Relaxed crystal structures

Nb4VBi2 (I4/mmm), relaxed in r2SCAN:
{"group": "I4/mmm", "cell": {"a": 3.432, "c": 25.756}, "sites": [["V", "2a", 0, 0, 0], ["Nb", "4e", 0, 0, 0.4418], ["Nb", "4e", 0, 0, 0.1148], ["Bi", "4e", 0, 0, 0.3158]]}

Sr2CoVAsO3 (P4/nmm), relaxed in r2SCAN:
{"group": "P4/nmm", "origin": 2, "cell": {"a": 3.912, "c": 15.397}, "sites": [["Sr", "2c", 0.75, 0.75, 0.1831], ["Sr", "2c", 0.75, 0.75, 0.4136], ["V", "2c", 0.25, 0.25, 0.3024], ["O", "4f", 0.25, 0.75, 0.2902], ["O", "2c", 0.25, 0.25, 0.4279], ["Co", "2a", 0.25, 0.75, 0], ["As", "2c", 0.25, 0.25, 0.0796]]}

VWSn (P4/nmm), relaxed in r2SCAN:
{"group": "P4/nmm", "origin": 2, "cell": {"a": 3.15, "c": 11.377}, "sites": [["W", "2c", 0.25, 0.25, 0.0703], ["V", "2c", 0.25, 0.25, 0.804], ["Sn", "2c", 0.25, 0.25, 0.3613]]}

VWIn (P4/nmm), relaxed in r2SCAN:
{"group": "P4/nmm", "origin": 2, "cell": {"a": 3.155, "c": 10.703}, "sites": [["W", "2c", 0.25, 0.25, 0.0743], ["V", "2c", 0.25, 0.25, 0.791], ["In", "2c", 0.25, 0.25, 0.3734]]}

Ca2LaV2O7 (Cmc21), relaxed in r2SCAN:
{"group": "Cmc2_1", "cell": {"a": 19.635, "b": 5.45, "c": 5.392}, "sites": [["La", "4a", 0, 0.2556, 0.015], ["Ca", "8b", 0.188, 0.732, 0.4743], ["V", "8b", 0.1039, 0.2435, 0.4951], ["O", "4a", 0, 0.8072, 0.994], ["O", "8b", 0.1999, 0.6922, 0.0187], ["O", "8b", 0.0872, 0.5278, 0.2676], ["O", "8b", 0.1103, 0.0304, 0.2266]]}

Ba2LaV2O7 (I4/mmm), relaxed in r2SCAN:
{"group": "I4/mmm", "cell": {"a": 3.925, "c": 21.136}, "sites": [["Ba", "4e", 0, 0, 0.183], ["La", "2a", 0, 0, 0], ["V", "4e", 0, 0, 0.4072], ["O", "2b", 0, 0, 0.5], ["O", "4e", 0, 0, 0.3139], ["O", "8g", 0, 0.5, 0.0872]]}

Sr2V2AsO3 (P4/nmm), relaxed in r2SCAN:
{"group": "P4/nmm", "origin": 2, "cell": {"a": 3.891, "c": 16.181}, "sites": [["Sr", "2c", 0.75, 0.75, 0.1957], ["Sr", "2c", 0.75, 0.75, 0.4178], ["V", "2c", 0.25, 0.25, 0.3113], ["O", "4f", 0.25, 0.75, 0.3009], ["O", "2c", 0.25, 0.25, 0.4308], ["V", "2a", 0.25, 0.75, 0], ["As", "2c", 0.25, 0.25, 0.1013]]}

Sr2V2AsO3 (P2/c), relaxed in r2SCAN:
{"group": "P2/c", "cell": {"a": 5.526, "b": 16.107, "c": 5.526, "beta": 90.51}, "sites": [["Sr", "2e", 0, 0.0825, 0.25], ["Sr", "2e", 0, 0.3039, 0.25], ["Sr", "2f", 0.5, 0.6957, 0.25], ["Sr", "2f", 0.5, 0.9153, 0.25], ["V", "2e", 0, 0.8092, 0.25], ["V", "2f", 0.5, 0.1847, 0.25], ["V", "4g", 0.249, 0.4999, 0.5001], ["As", "2e", 0, 0.6017, 0.25], ["As", "2f", 0.5, 0.3992, 0.25], ["O", "2e", 0, 0.931, 0.25], ["O", "2f", 0.5, 0.069, 0.25], ["O", "4g", 0.2464, 0.1982, 0.5041], ["O", "4g", 0.2536, 0.1998, 0.0033]]}

Sr2LaV2O7 (C2/m), relaxed in r2SCAN:
{"group": "C2/m", "cell": {"a": 20.652, "b": 3.891, "c": 7.671, "beta": 100.66}, "sites": [["Sr", "2a", 0, 0, 0], ["Sr", "2c", 0, 0, 0.5], ["Sr", "4i", 0.1833, 0, 0.0927], ["La", "4i", 0.1816, 0, 0.5886], ["V", "4i", 0.404, 0, 0.1997], ["V", "4i", 0.4058, 0, 0.707], ["O", "4i", 0.0975, 0, 0.3017], ["O", "4i", 0.0987, 0, 0.7966], ["O", "4i", 0.2996, 0, 0.6361], ["O", "4i", 0.3044, 0, 0.1675], ["O", "4i", 0.4009, 0, 0.9436], ["O", "4i", 0.4038, 0, 0.459], ["O", "4i", 0.4985, 0, 0.2441]]}
